Relaxed structures: Pm-3m LaB6(111) on P4/mbm V3B2(100)

4 cells of LaB6(111) on 7 of V3B2(100), with [10-1] along [010]; the film is strained by +3.4% and −2.9% in the plane and −0.1% along its normal. The learned potential PET-MAD placed the film on the substrate, for up to three pairs of terminations. DFT then relaxed up to 6 Å on each side of the interface, with the rest of the substrate held and the rest of the film rigid, and the same atoms of each slab alone.

The interface (176 B, 20 La and 84 V atoms), relaxed in r2SCAN+rVV10:
280
Lattice="0 5.6981 0 -21.0177 0 0 0 0 35.84" pbc="T T F"
B -18.015 2.272 6.859
B -15.013 2.272 6.859
B -12.01 2.272 6.859
B -9.008 2.272 6.859
B -6.005 2.272 6.859
B -3.003 2.272 6.859
B 0 2.272 6.859
V -19.517 3.751 7.083
V -16.515 3.751 7.083
V -13.512 3.751 7.083
V -10.51 3.751 7.083
V -7.507 3.751 7.083
V -4.505 3.751 7.083
V -1.502 3.751 7.083
V -19.518 0.983 7.778
V -16.515 0.983 7.778
V -13.513 0.983 7.778
V -10.51 0.983 7.778
V -7.508 0.983 7.778
V -4.505 0.983 7.778
V -1.503 0.983 7.778
B -18.015 5.019 8.2
B -15.012 5.019 8.2
B -12.009 5.019 8.2
B -9.007 5.019 8.2
B -6.004 5.019 8.2
B -3.002 5.019 8.2
B 0.001 5.019 8.2
V -18.015 2.848 8.893
V -15.012 2.848 8.893
V -12.01 2.848 8.893
V -9.007 2.848 8.893
V -6.005 2.848 8.893
V -3.002 2.848 8.893
V 0.001 2.848 8.893
B -18.016 0.637 9.428
B -15.013 0.637 9.428
B -12.011 0.637 9.428
B -9.008 0.637 9.428
B -6.006 0.637 9.428
B -3.003 0.637 9.428
B -0.001 0.637 9.428
V -19.516 4.699 9.876
V -16.514 4.699 9.876
V -13.511 4.699 9.876
V -10.508 4.699 9.876
V -7.506 4.699 9.876
V -4.503 4.699 9.876
V -1.501 4.699 9.876
V -19.516 1.827 10.673
V -16.514 1.827 10.673
V -13.511 1.827 10.673
V -10.509 1.827 10.673
V -7.506 1.827 10.673
V -4.504 1.827 10.673
V -1.501 1.827 10.673
B -18.015 3.487 11.063
B -15.012 3.487 11.063
B -12.01 3.487 11.063
B -9.007 3.487 11.063
B -6.005 3.487 11.063
B -3.002 3.487 11.063
B 0 3.487 11.063
V -18.015 0.004 11.681
V -15.012 0.004 11.681
V -12.01 0.004 11.681
V -9.007 0.004 11.681
V -6.005 0.004 11.681
V -3.002 0.004 11.681
V 0 0.004 11.681
B -18.013 2.207 12.32
B -15.012 2.215 12.327
B -12.012 2.224 12.337
B -9.017 2.22 12.315
B -6.009 2.219 12.305
B -3 2.227 12.334
B 0.002 2.211 12.319
V -19.514 3.845 12.693
V -16.511 3.849 12.705
V -13.512 3.869 12.707
V -10.515 3.868 12.709
V -7.517 3.874 12.695
V -4.502 3.874 12.705
V -1.5 3.864 12.707
V -19.511 0.974 13.501
V -16.512 0.989 13.514
V -13.515 1.026 13.523
V -10.517 1.018 13.525
V -7.52 1.014 13.482
V -4.496 1.03 13.478
V -1.497 1.012 13.51
B -18.005 5.014 13.896
B -0.006 5.04 13.88
B -15.012 5.063 13.903
B -12.006 5.076 13.911
B -9.03 5.077 13.903
B -5.99 5.084 13.885
B -3.013 5.085 13.905
V -20.999 2.807 14.531
V -18.012 2.774 14.538
V -15.029 2.841 14.545
V -9.024 2.837 14.507
V -6.009 2.867 14.48
V -12.016 2.866 14.573
V -3.005 2.876 14.586
B -6.022 0.685 15.095
B -21.003 0.592 15.163
B -18.012 0.571 15.164
B -15.022 0.634 15.178
B -9.025 0.642 15.209
B -12.02 0.662 15.191
B -2.991 0.666 15.175
V -19.523 4.596 15.511
V -13.496 4.738 15.532
V -7.527 4.719 15.502
V -1.514 4.718 15.509
V -16.497 4.623 15.554
V -10.534 4.718 15.589
V -4.495 4.76 15.595
V -4.521 1.927 16.192
V -19.502 1.709 16.308
V -1.449 1.836 16.346
V -7.522 1.924 16.284
V -16.554 1.743 16.398
V -10.565 1.833 16.351
V -13.553 1.915 16.36
B -5.993 3.58 16.544
B -9.139 3.427 16.615
B -18.027 3.335 16.729
B -20.996 3.409 16.672
B -14.939 3.599 16.712
B -12.034 3.515 16.898
B -2.978 3.628 16.967
V -6.034 0.265 17.248
V -0.191 5.348 17.263
V -18.078 5.494 17.314
V -14.906 0.144 17.416
V -8.648 5.399 17.416
V -12.065 5.665 17.419
V -3.043 0.412 17.527
B -13.565 4.091 17.707
B -10.443 3.677 17.819
B -12.141 2.131 17.983
B -18.028 1.908 18.21
B -2.253 2.597 18.37
B -0.589 3.461 18.374
B -2.128 4.366 18.459
B -16.595 0.848 18.602
B -7.401 1.454 18.665
B -13.204 1.269 19.018
B -7.25 5.505 18.983
B -18.101 0.356 19.194
B -5.947 0.723 19.217
La -16 3.55 19.225
La -5.166 3.463 19.16
B -13.628 5.244 19.226
La -10.219 0.8 19.439
La -20.954 0.87 19.386
B -9.633 3.599 19.448
B -15.066 0.726 19.502
B -18.737 2.813 19.504
B -2.895 1.549 19.581
B -8.14 2.644 19.623
B -20.291 3.603 19.56
B -18.791 4.606 19.649
B -4.404 0.644 19.669
B -8.135 4.374 19.681
B -2.85 5.418 19.651
B -12.93 0.678 20.931
B -14.431 1.53 20.908
B -14.42 5.442 20.882
B -19.72 2.697 21.039
B -9.246 2.678 21.049
B -18.209 3.581 21.039
B -2.344 0.689 21.08
B -3.869 1.541 21.085
B -7.68 3.494 21.104
B -19.798 4.412 21.077
B -9.237 4.386 21.056
B -3.874 5.493 21.102
La -12.281 3.499 21.458
La -1.698 3.546 21.494
La -6.981 0.678 21.64
La -17.451 0.723 21.667
B -11.542 0.661 21.958
B -0.981 0.704 22.043
B -20.454 1.575 22.049
B -9.998 1.565 22.046
B -15.209 2.634 21.964
B -4.69 2.649 22.038
B -16.779 3.543 21.992
B -6.253 3.517 22.027
B -15.207 4.405 21.966
B -9.983 5.498 22.042
B -4.689 4.397 22.052
B -20.487 5.517 22.077
B -11.049 1.552 23.444
B -16.255 2.662 23.429
B -14.701 3.526 23.432
B -16.243 4.417 23.426
B -11.041 5.506 23.442
B -19.97 0.695 23.496
B -9.485 0.68 23.48
B -0.492 1.573 23.474
B -5.742 2.655 23.463
B -4.209 3.521 23.487
B -5.751 4.399 23.463
B -0.499 5.527 23.477
La -14.033 0.685 23.951
La -3.524 0.685 23.951
La -19.287 3.534 23.951
La -8.779 3.534 23.951
B -18.564 0.664 24.415
B -8.056 0.664 24.415
B -17.014 1.548 24.431
B -6.505 1.548 24.431
B -11.786 2.677 24.42
B -1.277 2.677 24.42
B -13.31 3.513 24.415
B -2.801 3.513 24.415
B -11.76 4.396 24.431
B -1.251 4.396 24.431
B -17.04 5.526 24.42
B -6.531 5.526 24.42
B -16.519 0.682 25.878
B -6.011 0.682 25.878
B -18.063 1.552 25.864
B -7.554 1.552 25.864
B -12.81 2.661 25.871
B -2.301 2.661 25.871
B -11.265 3.531 25.878
B -0.756 3.531 25.878
B -12.809 4.401 25.864
B -2.3 4.401 25.864
B -18.065 5.51 25.871
B -7.556 5.51 25.871
La -10.515 0.677 26.28
La -0.006 0.677 26.28
La -15.769 3.526 26.28
La -5.26 3.526 26.28
B -15.096 0.678 26.826
B -4.587 0.678 26.826
B -18.827 2.67 26.849
B -8.318 2.67 26.849
B -20.35 3.527 26.826
B -9.841 3.527 26.826
B -13.573 5.519 26.849
B -3.064 5.519 26.849
B -13.573 1.539 26.852
B -3.065 1.539 26.852
B -18.828 4.388 26.852
B -8.319 4.388 26.852
B -13.103 0.68 28.34
B -2.594 0.68 28.34
B -14.61 1.533 28.319
B -4.101 1.533 28.319
B -19.864 2.671 28.316
B -9.355 2.671 28.316
B -18.358 3.529 28.34
B -7.849 3.529 28.34
B -19.864 4.382 28.319
B -9.355 4.382 28.319
B -14.61 5.521 28.316
B -4.101 5.521 28.316
La -17.555 0.675 28.628
La -7.046 0.675 28.628
La -12.301 3.524 28.628
La -1.792 3.524 28.628
B -11.601 0.679 29.045
B -1.092 0.679 29.045
B -20.703 1.48 29.042
B -10.194 1.48 29.042
B -15.453 2.725 29.039
B -4.944 2.725 29.039
B -16.855 3.528 29.045
B -6.346 3.528 29.045
B -15.448 4.329 29.042
B -4.94 4.329 29.042
B -20.708 5.574 29.039
B -10.199 5.574 29.039

The strained slab of Pm-3m LaB6(111) alone (120 B and 20 La atoms), relaxed in r2SCAN+rVV10:
140
Lattice="0 5.6981 0 -21.0177 0 0 0 0 24" pbc="T T F"
B -16.444 0.679 6.886
B -5.935 0.678 6.886
B -17.843 1.488 6.882
B -7.334 1.488 6.882
B -12.589 2.719 6.882
B -2.081 2.719 6.882
B -11.19 3.528 6.886
B -0.681 3.528 6.886
B -12.589 4.337 6.882
B -2.08 4.337 6.882
B -17.843 5.568 6.882
B -7.334 5.567 6.882
La -20.995 0.678 7.326
La -10.486 0.678 7.326
La -15.738 3.527 7.326
La -5.229 3.527 7.326
B -14.949 0.679 7.623
B -4.44 0.679 7.623
B -13.427 1.544 7.649
B -2.918 1.544 7.649
B -18.681 2.662 7.649
B -8.172 2.662 7.649
B -20.203 3.528 7.623
B -9.694 3.528 7.623
B -18.681 4.393 7.649
B -8.173 4.393 7.649
B -13.427 5.511 7.649
B -2.918 5.511 7.649
B -12.937 0.679 9.122
B -2.428 0.678 9.122
B -14.477 1.549 9.095
B -3.968 1.548 9.095
B -19.732 2.659 9.095
B -9.223 2.659 9.095
B -18.191 3.528 9.121
B -7.683 3.528 9.121
B -19.732 4.398 9.094
B -9.223 4.398 9.094
B -14.478 5.507 9.095
B -3.969 5.507 9.095
La -17.52 0.677 9.682
La -7.011 0.676 9.682
La -12.265 3.526 9.682
La -1.756 3.526 9.682
B -11.533 0.678 10.072
B -1.024 0.678 10.072
B -20.495 1.555 10.087
B -9.986 1.555 10.086
B -15.24 2.653 10.085
B -4.732 2.653 10.085
B -16.788 3.527 10.072
B -6.279 3.527 10.072
B -15.24 4.404 10.087
B -4.732 4.404 10.087
B -20.495 5.502 10.085
B -9.986 5.502 10.085
B -19.991 0.677 11.535
B -9.482 0.677 11.535
B -11.028 1.552 11.517
B -0.52 1.552 11.517
B -16.279 2.656 11.515
B -5.771 2.656 11.515
B -14.736 3.526 11.535
B -4.227 3.526 11.535
B -16.283 4.401 11.517
B -5.774 4.401 11.517
B -11.025 5.505 11.515
B -0.516 5.505 11.515
La -14.05 0.679 12.016
La -3.541 0.679 12.016
La -19.304 3.528 12.016
La -8.796 3.528 12.016
B -18.581 0.658 12.48
B -8.072 0.658 12.48
B -17.031 1.541 12.496
B -6.522 1.541 12.496
B -11.802 2.671 12.485
B -1.294 2.671 12.485
B -13.327 3.507 12.48
B -2.818 3.507 12.48
B -11.777 4.39 12.496
B -1.268 4.39 12.496
B -17.057 5.52 12.485
B -6.548 5.52 12.485
B -16.536 0.676 13.943
B -6.027 0.676 13.943
B -18.08 1.545 13.929
B -7.571 1.545 13.929
B -12.827 2.655 13.936
B -2.318 2.655 13.936
B -11.282 3.525 13.943
B -0.773 3.525 13.943
B -12.826 4.394 13.929
B -2.317 4.394 13.929
B -18.082 5.504 13.936
B -7.573 5.504 13.936
La -10.532 0.67 14.345
La -0.023 0.67 14.345
La -15.786 3.52 14.345
La -5.277 3.52 14.345
B -15.113 0.672 14.891
B -4.604 0.672 14.891
B -13.59 1.533 14.918
B -3.082 1.533 14.918
B -18.844 2.664 14.915
B -8.335 2.664 14.915
B -20.367 3.521 14.891
B -9.858 3.521 14.891
B -18.845 4.382 14.918
B -8.336 4.382 14.918
B -13.589 5.513 14.915
B -3.081 5.513 14.915
B -13.12 0.673 16.405
B -2.611 0.673 16.405
B -14.626 1.527 16.384
B -4.117 1.527 16.384
B -19.881 2.665 16.381
B -9.372 2.665 16.381
B -18.375 3.522 16.405
B -7.866 3.522 16.405
B -19.881 4.376 16.384
B -9.372 4.376 16.384
B -14.627 5.514 16.381
B -4.118 5.514 16.381
La -17.572 0.669 16.693
La -7.063 0.669 16.693
La -12.318 3.518 16.693
La -1.809 3.518 16.693
B -11.617 0.672 17.11
B -1.109 0.672 17.11
B -20.72 1.473 17.107
B -10.211 1.473 17.107
B -15.47 2.719 17.104
B -4.961 2.719 17.104
B -16.872 3.521 17.11
B -6.363 3.521 17.11
B -15.465 4.322 17.107
B -4.957 4.322 17.107
B -20.725 5.567 17.104
B -10.216 5.567 17.104

The interface (176 B, 20 La and 84 V atoms), relaxed in r2SCAN+rVV10:
280
Lattice="0 5.6981 0 -21.0177 0 0 0 0 35.84" pbc="T T F"
V -19.516 0.887 6.861
V -16.513 0.887 6.861
V -13.511 0.887 6.861
V -10.508 0.887 6.861
V -7.506 0.887 6.861
V -4.503 0.887 6.861
V -1.501 0.887 6.861
B -18.015 5.132 7.231
B -15.013 5.132 7.231
B -12.01 5.132 7.231
B -9.008 5.132 7.231
B -6.005 5.132 7.231
B -3.003 5.132 7.231
B 0 5.132 7.231
V -18.014 2.876 7.614
V -15.011 2.876 7.614
V -12.009 2.876 7.614
V -9.006 2.876 7.614
V -6.004 2.876 7.614
V -3.001 2.876 7.614
V 0.001 2.876 7.614
B -18.015 0.696 8.408
B -15.012 0.696 8.408
B -12.01 0.696 8.408
B -9.007 0.696 8.408
B -6.004 0.696 8.408
B -3.002 0.696 8.408
B 0.001 0.696 8.408
V -19.516 4.691 8.775
V -16.513 4.691 8.775
V -13.511 4.691 8.775
V -10.508 4.691 8.775
V -7.506 4.691 8.775
V -4.503 4.691 8.775
V -1.501 4.691 8.775
V -19.516 1.856 9.564
V -16.513 1.856 9.564
V -13.511 1.856 9.564
V -10.508 1.856 9.564
V -7.505 1.856 9.564
V -4.503 1.856 9.564
V -1.5 1.856 9.564
B -18.015 3.481 9.924
B -15.012 3.481 9.924
B -12.01 3.481 9.924
B -9.008 3.481 9.924
B -6.005 3.481 9.924
B -3.002 3.481 9.924
B 0 3.481 9.924
V -18.015 0.006 10.598
V -15.012 0.006 10.598
V -12.01 0.006 10.598
V -9.007 0.006 10.598
V -6.005 0.006 10.598
V -3.002 0.006 10.598
V 0 0.006 10.598
B -18.015 2.221 11.205
B -15.012 2.221 11.205
B -12.01 2.221 11.205
B -9.007 2.221 11.205
B -6.005 2.221 11.205
B -3.002 2.221 11.205
B 0 2.221 11.205
V -19.516 3.864 11.587
V -16.514 3.864 11.587
V -13.511 3.864 11.587
V -10.508 3.864 11.587
V -7.506 3.864 11.587
V -4.503 3.864 11.587
V -1.501 3.864 11.587
V -19.515 1.026 12.428
V -16.516 1.023 12.405
V -13.513 1.011 12.41
V -10.509 1.001 12.411
V -7.509 1.01 12.411
V -4.501 1.018 12.426
V -1.5 1.024 12.429
B -18.008 5.079 12.801
B -15.015 5.071 12.794
B -12.012 5.053 12.798
B -9.011 5.053 12.801
B -6.006 5.062 12.806
B -3.006 5.074 12.819
B 0 5.077 12.812
V -12.01 2.836 13.392
V -9.008 2.833 13.396
V -21.015 2.869 13.421
V -18.018 2.872 13.414
V -15.009 2.862 13.4
V -6.003 2.855 13.413
V -3 2.862 13.433
B -21.012 0.648 14.087
B -15.018 0.626 14.067
B -12.026 0.598 14.072
B -9.007 0.595 14.072
B -6.014 0.622 14.068
B -2.997 0.631 14.102
B -18 0.657 14.072
V -19.488 4.727 14.443
V -16.504 4.719 14.446
V -13.522 4.695 14.418
V -10.513 4.669 14.444
V -7.516 4.691 14.438
V -4.52 4.711 14.461
V -1.506 4.722 14.451
V -13.539 1.821 15.176
V -10.527 1.767 15.201
V -7.503 1.8 15.223
V -16.481 1.877 15.195
V -4.512 1.857 15.193
V -19.49 1.846 15.287
V -1.499 1.856 15.281
B -12.013 3.469 15.534
B -8.989 3.465 15.546
B -21.001 3.549 15.566
B -17.953 3.547 15.632
B -15.04 3.51 15.611
B -6.024 3.512 15.601
B -3.044 3.522 15.646
V -17.899 0.053 16.322
V 0.002 0.074 16.343
V -14.996 0.042 16.395
V -6.088 0.009 16.369
V -11.987 5.689 16.423
V -3.112 0.083 16.488
V -9.114 5.588 16.477
B -12.088 2.187 16.723
B -8.96 2.166 16.675
B -6.013 2.239 16.776
B -17.959 2.264 16.785
B -14.962 2.222 16.931
B -3.008 2.259 16.876
B -20.982 2.358 16.89
V -13.497 3.784 16.981
V -10.503 3.535 17.132
V -19.518 3.924 17.132
V -1.44 3.913 17.069
V -7.534 3.8 17.162
V -4.599 3.797 17.196
B -16.508 1.529 17.416
V -16.492 3.771 17.415
B -13.426 1.569 17.654
B -16.385 0.063 18.127
B -4.876 0.226 18.296
B -3.588 1.45 18.363
B -5.354 1.974 18.384
B -10.492 5.251 18.472
B -0.035 3.135 18.588
B -0.07 4.9 18.591
B -9.015 4.369 18.683
La -18.983 1.197 19.141
B -10.469 3.639 19.128
B -19.713 4.045 19.136
La -8.332 1.384 19.2
La -13.449 4.268 19.323
B -12.751 1.431 19.399
B -5.805 4.928 19.399
B -11.251 0.589 19.521
B -6.019 3.147 19.511
La -2.949 4.081 19.497
B -7.519 4.202 19.51
B -16.627 4.906 19.501
B -0.815 0.365 19.594
B -2.339 1.297 19.61
B -0.789 2.08 19.638
B -16.612 3.155 19.581
B -11.243 2.33 19.7
B -18.191 4.023 19.684
B -6.951 5.063 20.916
B -12.331 0.474 20.97
B -12.373 2.187 21.028
B -7.038 3.305 20.986
B -16.014 4.107 21.012
B -5.47 4.089 20.998
B -17.561 4.949 21.026
B -1.833 0.388 21.066
B -0.279 1.227 21.103
B -10.791 1.332 21.074
B -1.784 2.121 21.101
B -17.534 3.197 21.073
La -4.789 1.252 21.448
La -15.369 1.283 21.537
La -20.634 4.098 21.598
La -10.009 4.202 21.588
B -18.321 0.377 22.019
B -7.761 0.446 21.963
B -19.875 1.245 22.018
B -9.355 1.303 21.995
B -18.315 2.117 22.042
B -7.811 2.206 22
B -13.09 3.276 22.025
B -14.628 4.144 21.986
B -4.11 4.094 22.021
B -13.077 5.036 21.99
B -2.545 3.235 22.081
B -2.575 4.993 22.069
B -8.832 0.41 23.421
B -7.292 1.293 23.443
B -19.366 2.138 23.449
B -8.838 2.163 23.442
B -14.119 3.274 23.437
B -12.568 4.151 23.45
B -14.123 5.022 23.429
B -19.357 0.392 23.453
B -17.819 1.251 23.471
B -3.607 3.253 23.474
B -2.067 4.124 23.503
B -3.62 4.991 23.468
La -11.878 1.281 23.942
La -1.369 1.281 23.942
La -17.132 4.13 23.942
La -6.623 4.13 23.942
B -14.884 0.424 24.412
B -4.376 0.424 24.412
B -16.409 1.26 24.407
B -5.9 1.26 24.407
B -14.859 2.144 24.422
B -4.35 2.144 24.422
B -20.139 3.273 24.412
B -9.63 3.273 24.412
B -11.155 4.109 24.407
B -0.646 4.109 24.407
B -20.113 4.993 24.422
B -9.604 4.993 24.422
B -15.909 0.408 25.863
B -5.401 0.408 25.863
B -14.364 1.278 25.869
B -3.855 1.278 25.869
B -15.908 2.148 25.856
B -5.399 2.148 25.856
B -10.655 3.257 25.863
B -0.146 3.257 25.863
B -19.619 4.127 25.869
B -9.11 4.127 25.869
B -10.653 4.997 25.856
B -0.145 4.997 25.856
La -18.868 1.273 26.272
La -8.359 1.273 26.272
La -13.614 4.122 26.272
La -3.105 4.122 26.272
B -11.417 0.417 26.841
B -0.908 0.417 26.841
B -12.94 1.274 26.817
B -2.431 1.274 26.817
B -11.418 2.135 26.844
B -0.909 2.135 26.844
B -16.672 3.266 26.841
B -6.163 3.266 26.841
B -18.195 4.124 26.817
B -7.686 4.124 26.817
B -16.672 4.984 26.844
B -6.164 4.984 26.844
B -12.454 0.418 28.307
B -1.945 0.418 28.307
B -10.948 1.276 28.332
B -0.439 1.276 28.332
B -12.454 2.129 28.311
B -1.945 2.129 28.311
B -17.709 3.268 28.307
B -7.2 3.268 28.307
B -16.202 4.125 28.332
B -5.694 4.125 28.332
B -17.709 4.978 28.311
B -7.2 4.978 28.311
La -15.4 1.272 28.619
La -4.891 1.272 28.619
La -20.654 4.12 28.619
La -10.146 4.12 28.619
B -18.552 0.472 29.031
B -8.043 0.472 29.031
B -19.954 1.275 29.037
B -9.445 1.275 29.037
B -18.547 2.076 29.033
B -8.039 2.076 29.033
B -13.298 3.321 29.031
B -2.789 3.321 29.031
B -14.7 4.124 29.037
B -4.191 4.124 29.037
B -13.293 4.925 29.033
B -2.784 4.925 29.033

The interface (176 B, 20 La and 84 V atoms), relaxed in r2SCAN+rVV10:
280
Lattice="0 5.6981 0 -21.0177 0 0 0 0 35.84" pbc="T T F"
V -18.014 0.188 6.794
V -15.012 0.188 6.794
V -12.009 0.188 6.794
V -9.007 0.188 6.794
V -6.004 0.188 6.794
V -3.002 0.188 6.794
V 0.001 0.188 6.794
B -18.017 2.226 7.482
B -15.014 2.226 7.482
B -12.012 2.226 7.482
B -9.009 2.226 7.482
B -6.007 2.226 7.482
B -3.004 2.226 7.482
B -0.002 2.226 7.482
V -19.518 3.823 7.763
V -16.515 3.823 7.763
V -13.513 3.823 7.763
V -10.51 3.823 7.763
V -7.508 3.823 7.763
V -4.505 3.823 7.763
V -1.502 3.823 7.763
V -19.517 0.963 8.525
V -16.515 0.963 8.525
V -13.512 0.963 8.525
V -10.509 0.963 8.525
V -7.507 0.963 8.525
V -4.504 0.963 8.525
V -1.502 0.963 8.525
B -18.016 5.029 8.893
B -15.014 5.029 8.893
B -12.011 5.029 8.893
B -9.008 5.029 8.893
B -6.006 5.029 8.893
B -3.003 5.029 8.893
B -0.001 5.029 8.893
V -18.015 2.857 9.576
V -15.013 2.857 9.576
V -12.01 2.857 9.576
V -9.008 2.857 9.576
V -6.005 2.857 9.576
V -3.002 2.857 9.576
V 0 2.857 9.576
B -18.015 0.626 10.194
B -15.013 0.626 10.194
B -12.01 0.626 10.194
B -9.008 0.626 10.194
B -6.005 0.626 10.194
B -3.003 0.626 10.194
B 0 0.626 10.194
V -19.516 4.685 10.585
V -16.514 4.685 10.585
V -13.511 4.685 10.585
V -10.508 4.685 10.585
V -7.506 4.685 10.585
V -4.503 4.685 10.585
V -1.501 4.685 10.585
V -19.516 1.834 11.397
V -16.514 1.834 11.397
V -13.511 1.834 11.397
V -10.509 1.834 11.397
V -7.506 1.834 11.397
V -4.504 1.834 11.397
V -1.501 1.834 11.397
B -18.016 3.483 11.773
B -15.013 3.483 11.773
B -12.011 3.483 11.773
B -9.008 3.483 11.773
B -6.006 3.483 11.773
B -3.003 3.483 11.773
B -0.001 3.483 11.773
V -18.012 0.013 12.404
V -15.021 0.009 12.399
V -12.007 5.689 12.399
V -9.001 5.68 12.426
V -6.009 5.68 12.434
V -3.009 5.676 12.418
V -0.001 5.694 12.407
B -18.013 2.243 13.033
B -15.021 2.241 13.037
B -12.007 2.215 13.019
B -9.004 2.207 13.049
B -3.007 2.195 13.029
B -0.001 2.222 13.03
B -6.009 2.201 13.051
V -19.502 3.895 13.417
V -16.512 3.905 13.432
V -13.528 3.886 13.412
V -10.509 3.857 13.435
V -1.502 3.859 13.429
V -7.507 3.852 13.46
V -4.51 3.855 13.459
V -19.505 1.036 14.202
V -13.524 1.007 14.165
V -10.504 0.982 14.207
V -4.506 0.969 14.248
V -1.499 0.982 14.219
V -16.52 1.081 14.218
V -7.511 0.979 14.276
B -12.035 5.044 14.606
B -21.005 5.067 14.628
B -17.986 5.14 14.632
B -15.033 5.114 14.627
B -9.014 5.035 14.7
B -6.009 5.016 14.716
B -2.995 5.02 14.666
V -20.983 2.843 15.248
V -12.078 2.829 15.216
V -2.99 2.781 15.205
V -17.985 2.93 15.241
V -9.012 2.829 15.275
V -6.029 2.783 15.278
V -15.033 2.915 15.268
B -12.045 0.611 15.805
B -18.026 0.762 15.84
B -15.028 0.762 15.758
B -20.966 0.647 15.873
B -6.043 0.622 15.896
B -2.98 0.589 15.88
B -8.996 0.601 15.95
V -19.46 4.748 16.18
V -13.568 4.749 16.248
V -1.443 4.638 16.269
V -10.61 4.663 16.258
V -7.497 4.663 16.402
V -16.512 4.98 16.427
V -4.488 4.654 16.458
V -13.534 1.802 16.89
V -10.531 1.813 16.881
V -4.561 1.655 17.045
V -1.479 1.766 17.033
V -19.421 2.027 16.986
V -16.595 1.973 17.155
B -2.87 3.332 17.234
V -7.613 1.86 17.297
B -5.984 3.343 17.312
B -12.107 3.26 17.366
B -20.967 3.458 17.368
B -9.227 3.471 17.414
B -15.066 3.638 17.363
B -17.971 3.735 17.357
B -1.401 3.457 18.411
B -10.863 3.61 18.447
B -16.453 4.132 18.421
B -14.889 5.105 18.421
B -6.15 0.539 18.516
B -6.053 4.512 18.54
B -16.413 0.258 18.575
B -11.426 1.875 18.734
B -9.647 2.385 18.744
B -4.579 5.553 18.652
B -20.522 2.426 18.763
B -0.975 1.796 19.065
La -19.955 5.285 19.174
La -9.005 5.39 19.343
B -18.905 2.333 19.489
La -14.343 2.364 19.526
La -3.947 2.598 19.497
B -17.302 3.145 19.496
B -13.505 5.251 19.512
B -17.275 1.37 19.559
B -11.869 4.555 19.556
B -12.088 0.614 19.671
B -6.831 1.593 19.669
B -8.34 2.453 19.742
B -6.78 3.389 19.683
B -1.799 4.522 19.651
B -1.745 0.552 19.756
B -3.29 5.438 19.756
B -18.388 3.253 20.934
B -18.403 1.488 20.974
B -13.024 4.386 21.027
B -13.127 0.414 21.09
B -16.848 2.351 21.051
B -6.297 2.481 21.144
B -7.831 3.363 21.127
B -1.152 5.279 21.14
B -11.529 5.35 21.103
B -2.683 0.486 21.222
B -7.813 1.614 21.166
B -2.711 4.466 21.161
La -16.165 5.227 21.501
La -0.407 2.435 21.635
La -10.812 2.499 21.573
La -5.632 5.346 21.565
B -19.158 0.434 22.021
B -19.148 4.375 21.995
B -20.716 5.262 22.038
B -8.598 0.501 22.128
B -13.894 1.513 22.107
B -15.449 2.411 22.056
B -4.933 2.465 22.131
B -13.839 3.291 22.06
B -3.407 3.338 22.147
B -8.609 4.456 22.103
B -10.152 5.338 22.076
B -3.397 1.596 22.174
B -20.183 0.455 23.476
B -9.667 0.481 23.531
B -14.93 1.567 23.516
B -13.382 2.432 23.528
B -14.931 3.321 23.489
B -20.177 4.395 23.475
B -9.671 4.433 23.514
B -18.629 5.265 23.477
B -4.433 1.59 23.558
B -2.891 2.465 23.581
B -4.432 3.328 23.558
B -8.128 5.303 23.557
La -17.954 2.445 24.009
La -7.445 2.445 24.009
La -12.7 5.294 24.009
La -2.191 5.294 24.009
B -15.681 0.458 24.489
B -5.172 0.458 24.489
B -20.961 1.587 24.478
B -10.452 1.587 24.478
B -11.977 2.424 24.473
B -1.468 2.424 24.473
B -20.935 3.307 24.489
B -10.426 3.307 24.489
B -15.706 4.436 24.478
B -5.198 4.436 24.478
B -17.231 5.272 24.473
B -6.722 5.272 24.473
B -16.73 0.462 25.922
B -6.221 0.462 25.922
B -11.477 1.572 25.929
B -0.968 1.572 25.929
B -20.44 2.442 25.936
B -9.932 2.442 25.936
B -11.475 3.311 25.922
B -0.967 3.311 25.922
B -16.731 4.421 25.929
B -6.222 4.421 25.929
B -15.186 5.291 25.936
B -4.677 5.291 25.936
La -14.436 2.436 26.338
La -3.927 2.436 26.338
La -19.69 5.285 26.338
La -9.181 5.285 26.338
B -12.24 0.45 26.91
B -1.731 0.45 26.91
B -17.494 1.581 26.907
B -6.985 1.581 26.907
B -19.017 2.438 26.884
B -8.508 2.438 26.884
B -17.494 3.299 26.91
B -6.986 3.299 26.91
B -12.239 4.43 26.907
B -1.73 4.43 26.907
B -13.762 5.287 26.884
B -3.253 5.287 26.884
B -13.276 0.443 28.377
B -2.767 0.443 28.377
B -18.531 1.582 28.374
B -8.022 1.582 28.374
B -17.024 2.439 28.398
B -6.515 2.439 28.398
B -18.53 3.292 28.377
B -8.022 3.292 28.377
B -13.276 4.431 28.374
B -2.767 4.431 28.374
B -11.77 5.288 28.398
B -1.261 5.288 28.398
La -10.967 2.435 28.686
La -0.459 2.435 28.686
La -16.222 5.284 28.686
La -5.713 5.284 28.686
B -19.369 0.39 29.1
B -8.861 0.39 29.1
B -14.12 1.635 29.097
B -3.611 1.635 29.097
B -15.522 2.438 29.103
B -5.013 2.438 29.103
B -14.115 3.239 29.1
B -3.606 3.239 29.1
B -19.374 4.484 29.097
B -8.865 4.484 29.097
B -20.776 5.287 29.103
B -10.267 5.287 29.103
